Relaxed structures from a DFT study of Si substituting for Ti at the asymmetric 82° grain boundary (-1 3 -2)/(-1 0 1) in C54 TiSi2

They can include metastable forms and reference structures, such as a clean host or a free molecule. Learned potentials proposed many of the starting structures, and made any amorphous part.

A form of the boundary (Si128Ti58), relaxed in r2SCAN:
186
Lattice="8.2465 0 0.0047 0.0123 9.7648 0.0005 2.5234 2.0951 32.5749" pbc="T T T"
Si 5.516 6.397 0.506
Ti 8.259 6.419 0.541
Si 3.46 8.832 0.517
Si 2.735 6.419 0.579
Ti 6.192 8.847 0.551
Si 0.68 8.876 0.571
Si 3.464 2.055 1.508
Ti 6.206 2.075 1.535
Si 1.399 4.499 1.491
Ti 4.146 4.502 1.517
Si 6.876 4.528 1.539
Si 0.69 2.083 1.559
Si 7.587 0.221 2.616
Si 4.801 0.275 2.646
Si 1.402 7.576 2.577
Ti 4.123 7.581 2.622
Si 6.864 7.59 2.644
Ti 2.075 0.26 2.674
Si 7.62 3.187 3.528
Si 5.53 5.632 3.485
Ti 2.114 3.231 3.606
Si 4.861 3.22 3.615
Si 2.734 5.669 3.558
Ti 8.256 5.686 3.597
Si 3.502 1.406 4.736
Si 5.449 8.789 4.701
Ti 6.25 1.402 4.764
Si 0.714 1.454 4.788
Ti 8.26 8.733 4.763
Si 2.73 8.823 4.86
Si 1.488 6.765 5.44
Si 6.679 6.839 5.442
Si 3.643 4.3 5.542
Ti 4.087 6.796 5.513
Si 0.589 4.286 5.552
Ti 6.234 4.413 5.656
Si 7.623 2.581 6.816
Ti 2.14 2.704 6.847
Si 1.49 9.96 6.919
Ti 4.202 9.977 6.922
Si 6.961 9.989 6.929
Si 4.878 2.718 7.031
Si 8.191 7.829 7.195
Si 2.133 5.282 7.282
Si 7.504 5.578 7.537
Si 4.904 7.589 7.619
Si 2.823 1.373 8.937
Si 5.728 1.429 9.005
Ti 8.399 1.475 8.955
Si 3.724 3.765 8.992
Ti 6.394 3.861 8.97
Si 0.745 3.978 9
Si 3.303 6.301 9.033
Si 3.406 8.732 9.045
Ti 6.435 8.829 9.116
Si 0.827 8.764 9.164
Si 5.999 6.364 9.381
Ti 2.304 2.784 11.007
Si 1.536 5.231 11.029
Ti 4.353 5.172 11.038
Si 7.853 7.515 10.993
Ti 4.329 10.085 11.029
Si 5.101 2.74 11.085
Si 7.76 2.692 11.093
Ti 2.309 7.654 11.06
Si 7.16 10.032 11.147
Si 1.554 10.121 11.123
Si 7.167 5.08 11.169
Si 5.043 7.662 11.203
Si 3.631 1.566 13.148
Si 3.013 4.004 13.142
Ti 6.411 1.586 13.181
Si 9.202 1.582 13.2
Si 5.701 4.028 13.171
Ti 8.492 4.024 13.153
Si 3.638 6.435 13.167
Ti 6.45 6.468 13.179
Si 9.228 6.464 13.183
Si 3.034 8.886 13.166
Si 5.733 8.91 13.207
Ti 8.485 8.888 13.155
Ti 4.359 2.846 15.23
Ti 2.314 5.289 15.234
Si 5.092 5.288 15.249
Si 7.767 5.294 15.249
Si 1.589 7.732 15.244
Ti 4.363 7.729 15.238
Ti 2.314 10.178 15.239
Si 7.775 10.178 15.244
Si 1.583 2.854 15.256
Si 7.149 2.855 15.254
Si 7.154 7.741 15.259
Si 5.09 10.173 15.262
Si 3.026 1.684 17.329
Si 5.711 1.688 17.311
Ti 8.486 1.684 17.334
Si 3.647 4.121 17.314
Ti 6.437 4.133 17.335
Si 9.212 4.13 17.329
Si 3.034 6.567 17.324
Si 5.709 6.573 17.324
Ti 8.487 6.573 17.339
Si 3.651 9.007 17.32
Ti 6.442 9.015 17.343
Si 9.218 9.008 17.317
Ti 2.316 2.974 19.418
Si 5.068 2.952 19.366
Si 7.767 2.975 19.407
Si 1.573 5.397 19.39
Ti 4.351 5.394 19.394
Si 7.163 5.426 19.406
Ti 2.308 7.838 19.421
Si 5.1 7.834 19.402
Si 7.788 7.857 19.431
Si 1.599 10.279 19.373
Ti 4.39 10.275 19.392
Si 7.169 10.296 19.425
Si 3.641 1.83 21.426
Si 5.757 4.2 21.37
Si 3.634 6.781 21.404
Si 9.246 1.741 21.451
Ti 6.471 1.776 21.545
Ti 8.492 4.207 21.513
Si 9.265 6.63 21.544
Ti 6.448 6.69 21.536
Si 5.699 9.121 21.488
Si 3.041 9.169 21.48
Si 2.947 4.347 21.58
Ti 8.497 9.077 21.566
Si 4.802 5.498 23.192
Si 9.974 3.098 23.41
Ti 4.366 3.033 23.457
Si 7.395 3.13 23.528
Si 7.497 5.561 23.54
Si 10.056 7.884 23.574
Ti 4.407 8.001 23.603
Si 7.076 8.097 23.581
Ti 2.402 10.387 23.618
Si 5.072 10.432 23.569
Si 7.977 10.488 23.637
Si 5.896 4.273 24.954
Si 3.296 6.283 25.036
Si 8.668 6.58 25.291
Si 2.61 4.032 25.379
Si 5.923 9.143 25.543
Si 3.84 1.872 25.644
Ti 6.599 1.885 25.651
Si 9.311 1.901 25.655
Ti 8.661 9.157 25.726
Si 3.177 9.281 25.757
Ti 4.567 7.448 26.917
Si 7.157 7.562 27.032
Si 10.212 7.576 27.022
Si 4.122 5.023 27.132
Ti 6.714 5.065 27.06
Si 9.313 5.096 27.133
Si 8.071 3.039 27.714
Ti 2.541 3.129 27.81
Si 10.087 10.407 27.785
Ti 4.551 10.46 27.809
Si 7.299 10.456 27.838
Si 5.352 3.073 27.872
Ti 2.545 6.176 28.976
Si 8.067 6.193 29.015
Si 5.939 8.642 28.958
Ti 8.687 8.631 28.967
Si 3.181 8.675 29.046
Si 5.271 6.229 29.088
Si 3.937 4.272 29.93
Si 6 11.586 29.928
Ti 8.726 11.601 29.9
Ti 6.678 4.281 29.951
Si 9.399 4.286 29.996
Si 3.213 11.641 29.957
Si 3.925 7.333 31.035
Ti 4.595 9.787 31.038
Si 10.111 9.778 31.015
Ti 6.655 7.36 31.056
Si 9.401 7.362 31.082
Si 7.337 9.807 31.065
Ti 4.609 3.015 32.022
Si 10.121 2.986 32.002
Ti 2.542 5.443 32.033
Si 8.066 5.443 31.994
Si 7.341 3.03 32.057
Si 5.285 5.465 32.067

A form of the boundary (Si128Ti58), relaxed in r2SCAN:
186
Lattice="8.2465 0 -0.0032 0.0123 9.7648 -0.0045 2.3392 2.1614 32.5448" pbc="T T T"
Si 5.508 6.417 0.513
Ti 6.191 8.864 0.548
Si 2.732 6.444 0.602
Ti 8.244 6.44 0.574
Si 3.465 8.831 0.553
Si 0.681 8.885 0.592
Si 3.469 2.042 1.497
Si 0.697 2.076 1.536
Ti 6.2 2.06 1.509
Si 1.399 4.497 1.454
Ti 4.122 4.507 1.492
Si 6.889 4.487 1.465
Si 7.591 0.247 2.631
Ti 2.094 0.259 2.68
Si 4.802 0.284 2.691
Si 1.392 7.608 2.682
Ti 4.132 7.563 2.71
Si 6.845 7.644 2.652
Si 5.629 5.576 3.301
Si 7.608 3.181 3.49
Si 2.615 5.68 3.484
Ti 8.234 5.671 3.494
Si 4.802 3.234 3.598
Ti 2.085 3.264 3.61
Si 3.479 1.391 4.709
Ti 6.232 1.448 4.737
Ti 8.293 8.759 4.74
Si 0.709 1.449 4.77
Si 5.45 8.832 4.804
Si 2.766 8.821 4.91
Si 4.269 6.537 5.207
Si 6.87 6.816 5.318
Si 0.595 4.327 5.505
Si 3.533 4.288 5.519
Ti 6.177 4.394 5.539
Si 7.619 2.612 6.769
Ti 2.087 2.661 6.81
Si 1.515 9.868 6.923
Si 6.859 10.042 6.901
Si 4.808 2.783 7.032
Ti 4.187 10.065 6.969
Si 8.072 7.922 7.132
Si 1.858 5.229 7.344
Si 7.285 5.543 7.319
Si 4.545 7.522 7.359
Ti 8.305 1.501 8.949
Si 2.709 1.444 8.96
Si 5.667 1.451 8.968
Si 3.552 3.812 8.959
Ti 6.342 3.9 8.954
Si 3.069 6.321 9.02
Si 3.296 8.753 8.967
Ti 6.312 8.785 9.001
Si 0.805 3.88 9.059
Si 5.73 6.34 9.139
Ti 8.499 6.423 9.148
Si 0.765 8.887 9.179
Si 5.021 2.762 11.043
Ti 4.263 5.188 11.016
Ti 2.185 7.661 11.017
Ti 4.233 10.106 10.968
Si 7.657 2.737 11.095
Ti 2.248 2.777 11.056
Si 1.484 5.196 11.128
Si 7.1 5.184 11.1
Si 4.975 7.664 11.1
Si 7.6 7.652 11.144
Si 1.476 10.141 11.15
Si 7.04 10.085 11.08
Si 3.542 1.577 13.129
Ti 6.317 1.605 13.148
Si 3.528 6.455 13.14
Si 2.931 8.9 13.136
Si 9.089 1.621 13.189
Si 2.926 4.019 13.161
Si 5.593 4.042 13.157
Ti 8.382 4.051 13.156
Ti 6.311 6.486 13.159
Si 9.097 6.496 13.184
Si 5.596 8.936 13.171
Ti 8.38 8.943 13.173
Si 1.481 2.877 15.248
Ti 4.261 2.87 15.221
Si 7.044 2.887 15.236
Ti 2.202 5.316 15.225
Si 4.985 5.314 15.237
Si 7.659 5.326 15.238
Si 1.484 7.758 15.236
Ti 4.258 7.757 15.216
Si 7.046 7.769 15.236
Ti 2.21 10.194 15.217
Si 4.987 10.196 15.24
Si 7.665 10.211 15.247
Si 2.92 1.7 17.3
Si 5.598 1.715 17.306
Ti 8.375 1.718 17.33
Si 3.539 4.143 17.311
Ti 6.327 4.154 17.331
Si 9.101 4.153 17.311
Si 2.926 6.585 17.309
Si 5.6 6.597 17.309
Ti 8.383 6.595 17.321
Si 3.542 9.024 17.311
Ti 6.324 9.042 17.326
Si 9.104 9.035 17.298
Ti 2.206 2.968 19.373
Si 4.989 2.975 19.376
Si 7.654 3.011 19.411
Si 1.488 5.415 19.362
Ti 4.275 5.425 19.388
Si 7.057 5.457 19.406
Ti 2.203 7.86 19.391
Si 4.992 7.869 19.39
Si 7.659 7.892 19.386
Si 1.496 10.29 19.357
Ti 4.268 10.307 19.398
Si 7.043 10.334 19.417
Si 9.109 1.77 21.397
Si 5.61 4.247 21.447
Si 2.985 4.259 21.402
Si 3.485 6.727 21.446
Si 9.101 6.715 21.419
Si 3.545 1.826 21.467
Ti 8.4 4.25 21.529
Ti 6.322 6.723 21.531
Si 5.564 9.15 21.504
Ti 8.338 9.134 21.491
Si 2.928 9.174 21.451
Ti 6.352 1.806 21.579
Si 9.82 3.024 23.368
Ti 2.087 5.489 23.399
Si 4.855 5.571 23.408
Ti 4.273 3.126 23.546
Si 7.516 5.59 23.526
Si 9.78 8.031 23.488
Si 7.289 3.158 23.58
Ti 4.243 8.012 23.592
Si 7.033 8.1 23.588
Ti 2.28 10.41 23.597
Si 4.918 10.461 23.578
Si 7.876 10.467 23.586
Si 6.04 4.389 25.188
Si 3.301 6.369 25.228
Si 8.727 6.682 25.203
Si 2.513 3.989 25.414
Si 5.777 9.128 25.515
Ti 6.399 1.846 25.578
Si 3.727 1.869 25.645
Si 9.07 2.043 25.624
Ti 8.498 9.251 25.736
Si 2.966 9.299 25.778
Ti 4.408 7.517 27.008
Si 7.052 7.623 27.028
Si 9.99 7.585 27.041
Si 3.716 5.095 27.228
Si 6.316 5.374 27.34
Si 7.819 3.091 27.637
Si 5.136 3.079 27.743
Ti 2.293 3.152 27.807
Ti 4.353 10.464 27.809
Si 7.106 10.52 27.838
Si 9.877 10.462 27.777
Ti 8.5 8.647 28.937
Si 5.784 8.677 28.949
Ti 2.351 6.24 29.053
Si 7.97 6.231 29.062
Si 2.977 8.73 29.057
Si 4.956 6.335 29.246
Ti 6.453 4.349 29.837
Si 3.74 4.267 29.895
Si 9.193 4.303 29.864
Si 5.783 11.627 29.856
Si 2.994 11.664 29.916
Ti 8.492 11.653 29.866
Si 9.888 9.836 31.011
Ti 4.385 9.852 31.038
Si 7.116 9.87 31.05
Si 3.696 7.425 31.081
Ti 6.463 7.404 31.055
Si 9.186 7.415 31.093
Si 7.853 5.468 31.945
Ti 4.395 3.048 31.999
Si 9.904 3.026 31.955
Si 7.12 3.081 31.994
Ti 2.341 5.472 31.972
Si 5.077 5.494 32.034

The guest in the perfect crystal (Si97Ti47), relaxed in r2SCAN:
144
Lattice="12.6842 0 0 5.9324 12.5747 0 -0.2075 6.6507 12.6045" pbc="T T T"
Si 8.384 1.789 0.068
Si 6.153 5.971 0.064
Si 16.584 10.169 0.075
Si 12.48 3.96 0.446
Si 10.233 8.155 0.474
Si 7.979 12.344 0.459
Ti 6.141 3.256 0.593
Ti 3.897 7.44 0.605
Ti 14.322 11.631 0.592
Ti 12.482 1.225 0.991
Ti 10.251 5.446 0.96
Ti 7.983 9.623 0.986
Si 3.896 4.719 1.133
Si 14.323 8.897 1.138
Si 12.072 13.1 1.133
Si 10.228 2.698 1.518
Si 7.979 6.893 1.513
Si 5.734 11.082 1.522
Si 3.892 2.092 1.641
Si 14.328 6.31 1.646
Si 12.076 10.477 1.619
Si 7.986 4.274 2.028
Si 5.735 8.465 2.035
Si 16.159 12.652 2.031
Ti 1.638 3.574 2.158
Ti 12.084 7.754 2.152
Ti 9.823 11.939 2.161
Ti 7.978 1.549 2.57
Ti 5.734 5.739 2.562
Ti 16.162 9.931 2.571
Si 12.078 5.033 2.696
Si 9.816 9.226 2.702
Si 7.572 13.413 2.7
Si 5.732 3.01 3.099
Si 3.482 7.198 3.104
Si 13.908 11.39 3.096
Si 12.072 2.409 3.206
Si 9.828 6.597 3.206
Si 7.568 10.786 3.211
Si 3.482 4.579 3.607
Si 13.91 8.775 3.612
Si 11.66 12.961 3.605
Ti 9.821 3.867 3.747
Ti 7.573 8.059 3.741
Ti 5.314 12.254 3.742
Ti 13.915 6.044 4.149
Ti 11.659 10.229 4.12
Ti 9.412 14.428 4.136
Si 7.569 5.334 4.275
Si 5.319 9.529 4.277
Si 15.751 13.724 4.271
Si 1.224 3.316 4.665
Si 11.662 7.507 4.665
Si 9.406 11.699 4.662
Si 7.563 2.708 4.809
Si 5.322 6.905 4.79
Si 15.742 11.102 4.79
Si 11.662 4.895 5.174
Si 9.409 9.078 5.175
Si 7.155 13.274 5.176
Ti 5.319 4.169 5.329
Ti 3.065 8.372 5.327
Ti 13.487 12.559 5.332
Ti 9.408 6.353 5.71
Ti 7.154 10.549 5.712
Ti 17.589 14.744 5.708
Si 3.07 5.64 5.854
Si 13.487 9.842 5.852
Si 11.251 14.007 5.865
Si 9.41 3.636 6.249
Si 7.158 7.831 6.242
Si 4.908 12.013 6.247
Si 11.245 11.416 6.336
Si 13.5 7.221 6.367
Si 8.994 15.591 6.359
Si 15.336 13.564 6.74
Si 7.154 5.204 6.751
Si 4.901 9.395 6.756
Ti 0.817 4.489 6.894
Ti 11.247 8.691 6.895
Ti 8.996 12.865 6.889
Ti 4.904 6.673 7.283
Ti 15.319 10.872 7.297
Ti 13.08 15.044 7.348
Si 11.251 5.955 7.425
Si 8.989 10.144 7.412
Si 6.743 14.333 7.422
Si 2.655 8.121 7.824
Si 10.82 16.492 7.818
Si 9.001 7.526 7.935
Si 6.732 11.707 7.938
Si 13.037 12.29 7.861
Si 17.195 15.921 7.936
Si 2.658 5.507 8.33
Si 13.094 9.687 8.334
Si 10.851 13.834 8.349
Ti 8.998 4.811 8.472
Ti 6.743 9 8.468
Ti 4.472 13.178 8.48
Ti 10.831 11.114 8.842
Ti 13.094 6.95 8.867
Si 15.037 14.714 8.93
Ti 8.597 15.329 8.862
Si 6.752 6.329 8.988
Si 4.484 10.455 9.005
Si 10.847 8.415 9.392
Si 8.572 12.608 9.379
Si 6.345 16.806 9.397
Si 4.497 7.835 9.514
Si 14.971 11.952 9.537
Si 12.686 16.466 9.473
Si 10.848 5.811 9.909
Si 8.59 9.993 9.908
Si 6.343 14.188 9.906
Si 12.711 14.032 10.034
Ti 10.437 17.684 10.04
Ti 2.242 9.28 10.051
Ti 8.6 7.289 10.443
Ti 6.339 11.451 10.442
Ti 16.783 15.65 10.45
Si 2.248 6.562 10.581
Si 12.68 10.686 10.581
Si 10.339 15.042 10.629
Si 6.338 8.739 10.972
Si 4.101 12.925 10.986
Si 14.557 17.137 10.979
Si 12.685 8.144 11.088
Si 10.379 12.245 11.073
Si 8.173 16.526 11.087
Si 6.348 6.134 11.486
Si 4.091 10.295 11.486
Si 14.581 14.534 11.509
Ti 10.433 9.58 11.62
Ti 8.21 13.784 11.61
Ti 5.931 17.979 11.624
Ti 4.093 7.581 12.015
Ti 14.525 11.755 12.03
Ti 12.294 15.96 11.976
Si 10.433 6.867 12.157
Si 8.188 11.059 12.152
Si 5.94 15.246 12.163
Si 12.302 13.188 12.524
Si 10.022 17.436 12.539
Si 1.841 9.033 12.553
